Relaxed structures: F-43m CdS(100) on P-42m AgIn5Se8(001)

4 cells of CdS(100) on 2 of AgIn5Se8(001), with [010] along [010]; the film is strained by −0.9% and −0.9% in the plane and +1.5% along its normal. The learned potential PET-MAD placed the film on the substrate, for up to three pairs of terminations. DFT then relaxed up to 6 Å on each side of the interface, with the rest of the substrate held and the rest of the film rigid, and the same atoms of each slab alone.

The interface (4 Ag, 32 Cd, 20 In, 32 S and 32 Se atoms), relaxed in r2SCAN+rVV10:
120
Lattice="0 5.8092 0 -11.6184 0 0 0 0 60.48" pbc="T T F"
Ag -0.003 0.003 7.825
Se -7.252 1.457 7.963
Se -1.731 1.735 8.022
Se -9.887 4.085 8.021
Se -4.375 4.37 7.957
In -8.605 0.021 9.52
In -5.807 2.91 9.464
In -3.013 5.795 9.517
In -11.617 2.909 9.567
Se -10.284 1.287 11.196
Se -4.516 1.35 11.217
Se -7.105 4.465 11.219
Se -1.339 4.527 11.195
In -8.714 2.905 12.529
In -2.905 2.905 12.529
Se -7.115 1.306 13.836
Se -1.306 1.306 13.836
Se -10.313 4.504 13.836
Se -4.504 4.504 13.836
In -8.714 0 15.517
In -2.905 0 15.517
In -5.809 2.905 15.517
In 0 2.905 15.517
Se -10.017 1.601 17.032
Se -4.208 1.601 17.032
Se -7.41 4.208 17.032
Se -1.601 4.208 17.032
Ag -5.809 0 18.395
Ag 0 0 18.395
Se -7.41 1.601 19.759
Se -1.601 1.601 19.759
Se -10.017 4.208 19.759
Se -4.208 4.208 19.759
In -8.714 0 21.274
In -2.905 0 21.274
In -5.809 2.905 21.274
In 0 2.905 21.274
Se -10.313 1.306 22.955
Se -4.504 1.306 22.955
Se -7.115 4.504 22.955
Se -1.306 4.504 22.955
In -8.714 2.905 24.262
In -2.905 2.905 24.262
Se -7.147 1.299 25.594
Se -1.316 1.353 25.614
Se -10.303 4.457 25.613
Se -4.472 4.51 25.593
In -5.811 2.907 27.229
In -8.765 0.04 27.287
In -0.002 2.907 27.346
In -2.856 5.773 27.287
Se -4.331 1.481 28.749
Se -7.296 4.328 28.75
Se -10.344 1.28 28.854
Se -1.281 4.532 28.855
Ag -5.82 0.004 30.444
Cd -8.917 2.883 30.61
Cd -2.72 2.935 30.608
S -1.228 1.273 31.514
S -10.405 4.548 31.514
S -7.301 1.452 31.728
S -4.332 4.37 31.727
Cd -0.01 2.912 33.045
Cd -2.777 0.086 33.105
Cd -8.861 5.739 33.106
Cd -5.818 2.913 33.19
S -4.334 1.434 34.582
S -10.194 1.486 34.588
S -1.441 4.341 34.588
S -7.301 4.393 34.582
Cd -5.818 0.01 36.065
Cd -0.009 0.01 36.065
Cd -8.722 2.914 36.065
Cd -2.913 2.914 36.065
S -7.27 1.462 37.552
S -1.461 1.462 37.552
S -10.175 4.366 37.552
S -4.365 4.366 37.552
Cd -8.722 0.01 39.039
Cd -2.913 0.01 39.039
Cd -5.818 2.914 39.039
Cd -0.009 2.914 39.039
S -10.175 1.462 40.526
S -4.365 1.462 40.526
S -7.27 4.366 40.526
S -1.461 4.366 40.526
Cd -5.818 0.01 42.013
Cd -0.009 0.01 42.013
Cd -8.722 2.914 42.013
Cd -2.913 2.914 42.013
S -7.27 1.462 43.5
S -1.461 1.462 43.5
S -10.175 4.366 43.5
S -4.365 4.366 43.5
Cd -8.722 0.01 44.986
Cd -2.913 0.01 44.986
Cd -5.818 2.914 44.986
Cd -0.009 2.914 44.986
S -10.175 1.462 46.473
S -4.365 1.462 46.473
S -7.27 4.366 46.473
S -1.461 4.366 46.473
Cd -5.818 0.01 47.96
Cd -0.009 0.01 47.96
Cd -8.722 2.914 47.96
Cd -2.913 2.914 47.96
S -7.262 1.453 49.431
S -1.453 1.453 49.431
S -10.184 4.375 49.432
S -4.374 4.375 49.432
Cd -8.72 0.005 50.935
Cd -2.911 0.005 50.935
Cd -5.819 2.912 50.933
Cd -0.01 2.912 50.933
S -9.987 1.648 52.442
S -4.177 1.648 52.442
S -7.461 4.171 52.447
S -1.652 4.171 52.447
Cd -5.814 0.003 52.657
Cd -0.005 0.003 52.657

The strained slab of F-43m CdS(100) alone (32 Cd and 32 S atoms), relaxed in r2SCAN+rVV10:
64
Lattice="0 5.8092 0 -11.6184 0 0 0 0 34.56" pbc="T T F"
Cd -8.729 2.915 6.635
Cd -2.919 2.916 6.635
S -7.083 1.276 6.846
S -1.274 1.275 6.845
S -10.366 4.561 6.851
S -4.556 4.562 6.851
Cd -8.724 0.015 8.36
Cd -2.914 0.015 8.36
Cd -5.822 2.917 8.359
Cd -0.013 2.917 8.358
S -10.167 1.479 9.863
S -4.357 1.479 9.863
S -7.281 4.364 9.863
S -1.471 4.364 9.863
Cd -5.82 0.017 11.334
Cd -0.011 0.017 11.334
Cd -8.724 2.921 11.334
Cd -2.915 2.921 11.334
S -7.272 1.469 12.82
S -1.463 1.469 12.82
S -10.177 4.374 12.82
S -4.367 4.374 12.82
Cd -8.724 0.017 14.307
Cd -2.915 0.017 14.307
Cd -5.82 2.921 14.307
Cd -0.011 2.921 14.307
S -10.177 1.469 15.794
S -4.367 1.469 15.794
S -7.272 4.374 15.794
S -1.463 4.374 15.794
Cd -5.82 0.017 17.281
Cd -0.011 0.017 17.281
Cd -8.724 2.921 17.281
Cd -2.915 2.921 17.281
S -7.272 1.469 18.768
S -1.463 1.469 18.768
S -10.177 4.374 18.768
S -4.367 4.374 18.768
Cd -8.724 0.017 20.255
Cd -2.915 0.017 20.255
Cd -5.82 2.921 20.255
Cd -0.011 2.921 20.255
S -10.177 1.469 21.742
S -4.367 1.469 21.742
S -7.272 4.374 21.742
S -1.463 4.374 21.742
Cd -5.82 0.017 23.228
Cd -0.011 0.017 23.228
Cd -8.724 2.921 23.228
Cd -2.915 2.921 23.228
S -7.264 1.46 24.699
S -1.455 1.46 24.699
S -10.186 4.383 24.7
S -4.376 4.383 24.7
Cd -8.722 0.012 26.203
Cd -2.913 0.012 26.203
Cd -5.821 2.92 26.202
Cd -0.012 2.92 26.202
S -9.989 1.655 27.71
S -4.179 1.655 27.71
S -7.463 4.178 27.716
S -1.654 4.178 27.716
Cd -5.816 0.01 27.925
Cd -0.007 0.01 27.925

The interface (4 Ag, 32 Cd, 20 In, 32 S and 32 Se atoms), relaxed in r2SCAN+rVV10:
120
Lattice="0 5.8092 0 -11.6184 0 0 0 0 60.48" pbc="T T F"
Ag -0.003 0.003 6.61
Se -7.252 1.457 6.747
Se -4.375 4.37 6.742
Se -1.731 1.735 6.807
Se -9.887 4.085 6.806
In -5.807 2.91 8.248
In -8.605 0.021 8.305
In -3.013 5.795 8.302
In -11.617 2.909 8.351
Se -10.284 1.287 9.98
Se -4.516 1.35 10.002
Se -7.105 4.465 10.004
Se -1.339 4.527 9.98
In -8.714 2.905 11.313
In -2.905 2.905 11.313
Se -7.115 1.306 12.62
Se -1.306 1.306 12.62
Se -10.313 4.504 12.62
Se -4.504 4.504 12.62
In -8.714 0 14.302
In -2.905 0 14.302
In -5.809 2.905 14.302
In 0 2.905 14.302
Se -10.017 1.601 15.817
Se -4.208 1.601 15.817
Se -7.41 4.208 15.817
Se -1.601 4.208 15.817
Ag -5.809 0 17.18
Ag 0 0 17.18
Se -7.41 1.601 18.543
Se -1.601 1.601 18.543
Se -10.017 4.208 18.543
Se -4.208 4.208 18.543
In -8.714 0 20.058
In -2.905 0 20.058
In -5.809 2.905 20.058
In 0 2.905 20.058
Se -10.313 1.306 21.739
Se -4.504 1.306 21.739
Se -7.115 4.504 21.739
Se -1.306 4.504 21.739
In -8.714 2.905 23.047
In -2.905 2.905 23.047
Se -4.493 4.524 24.346
Se -7.153 1.265 24.374
Se -1.284 1.367 24.381
Se -10.347 4.459 24.351
In -8.837 0.015 26.042
In -5.82 2.897 25.974
In -2.825 5.776 26.014
In -11.617 2.934 26.154
Se -4.083 1.714 27.488
Se -7.54 4.09 27.486
Se -10.191 1.435 27.627
Se -1.482 4.386 27.638
Ag -5.641 5.656 27.996
S -10.264 4.231 29.671
S -4.927 3.971 29.915
Cd -3.088 3.416 31.344
Cd -11.181 5.665 31.319
Cd -8.899 3.314 31.384
Cd -5.491 5.657 31.537
S -10.137 1.556 32.832
S -4.262 1.559 32.836
S -1.393 4.494 32.79
S -7.276 4.444 32.93
Cd -2.89 0.045 34.341
Cd -5.809 2.922 34.325
Cd -0.031 2.957 34.312
Cd -8.752 0.093 34.358
S -7.27 1.508 35.814
S -1.461 1.508 35.814
S -10.175 4.413 35.814
S -4.366 4.413 35.814
Cd -5.818 0.056 37.301
Cd -0.009 0.056 37.301
Cd -8.723 2.961 37.301
Cd -2.913 2.961 37.301
S -10.175 1.508 38.788
S -4.366 1.508 38.788
S -7.27 4.413 38.788
S -1.461 4.413 38.788
Cd -8.723 0.056 40.275
Cd -2.913 0.056 40.275
Cd -5.818 2.961 40.275
Cd -0.009 2.961 40.275
S -7.27 1.508 41.762
S -1.461 1.508 41.762
S -10.175 4.413 41.762
S -4.366 4.413 41.762
Cd -5.818 0.056 43.248
Cd -0.009 0.056 43.248
Cd -8.723 2.961 43.248
Cd -2.913 2.961 43.248
S -10.175 1.508 44.735
S -4.366 1.508 44.735
S -7.27 4.413 44.735
S -1.461 4.413 44.735
Cd -8.723 0.056 46.222
Cd -2.913 0.056 46.222
Cd -5.818 2.961 46.222
Cd -0.009 2.961 46.222
S -7.27 1.508 47.709
S -1.461 1.508 47.709
S -10.175 4.413 47.709
S -4.366 4.413 47.709
Cd -11.616 0.039 49.187
Cd -5.807 0.039 49.187
Cd -8.737 2.972 49.187
Cd -2.928 2.972 49.187
S -10.174 1.502 50.679
S -4.365 1.502 50.679
S -7.269 4.409 50.682
S -1.459 4.409 50.682
Cd -8.396 0.369 52.115
Cd -2.587 0.369 52.115
Cd -6.132 2.631 52.108
Cd -0.323 2.631 52.108
S -7.291 1.53 53.872
S -1.481 1.53 53.872

The strained slab of F-43m CdS(100) alone (32 Cd and 32 S atoms), relaxed in r2SCAN+rVV10:
64
Lattice="0 5.8092 0 -11.6184 0 0 0 0 38.4" pbc="T T F"
S -10.312 4.278 7.097
S -4.5 4.282 7.099
Cd -9.008 3.318 8.839
Cd -3.199 3.317 8.841
Cd -11.272 5.577 8.845
Cd -5.463 5.575 8.847
S -10.152 1.517 10.274
S -4.342 1.516 10.275
S -7.261 4.429 10.277
S -1.451 4.43 10.278
Cd -8.72 0.06 11.773
Cd -2.91 0.059 11.773
Cd -5.839 2.935 11.759
Cd -0.03 2.936 11.759
S -7.273 1.496 13.246
S -1.464 1.496 13.246
S -10.178 4.401 13.246
S -4.368 4.401 13.246
Cd -5.821 0.044 14.732
Cd -0.011 0.044 14.732
Cd -8.725 2.949 14.732
Cd -2.916 2.949 14.732
S -10.178 1.496 16.219
S -4.368 1.496 16.219
S -7.273 4.401 16.219
S -1.464 4.401 16.219
Cd -8.725 0.044 17.706
Cd -2.916 0.044 17.706
Cd -5.821 2.949 17.706
Cd -0.011 2.949 17.706
S -7.273 1.496 19.193
S -1.464 1.496 19.193
S -10.178 4.401 19.193
S -4.368 4.401 19.193
Cd -5.821 0.044 20.68
Cd -0.011 0.044 20.68
Cd -8.725 2.949 20.68
Cd -2.916 2.949 20.68
S -10.178 1.496 22.167
S -4.368 1.496 22.167
S -7.273 4.401 22.167
S -1.464 4.401 22.167
Cd -8.725 0.044 23.654
Cd -2.916 0.044 23.654
Cd -5.821 2.949 23.654
Cd -0.011 2.949 23.654
S -7.273 1.496 25.14
S -1.464 1.496 25.14
S -10.178 4.401 25.14
S -4.368 4.401 25.14
Cd -5.81 0.027 26.619
Cd 0 0.027 26.619
Cd -8.74 2.96 26.619
Cd -2.931 2.96 26.619
S -10.177 1.49 28.111
S -4.368 1.49 28.111
S -7.271 4.397 28.113
S -1.462 4.397 28.113
Cd -8.399 0.358 29.547
Cd -2.59 0.358 29.547
Cd -6.135 2.619 29.54
Cd -0.326 2.619 29.54
S -7.293 1.518 31.303
S -1.484 1.518 31.303
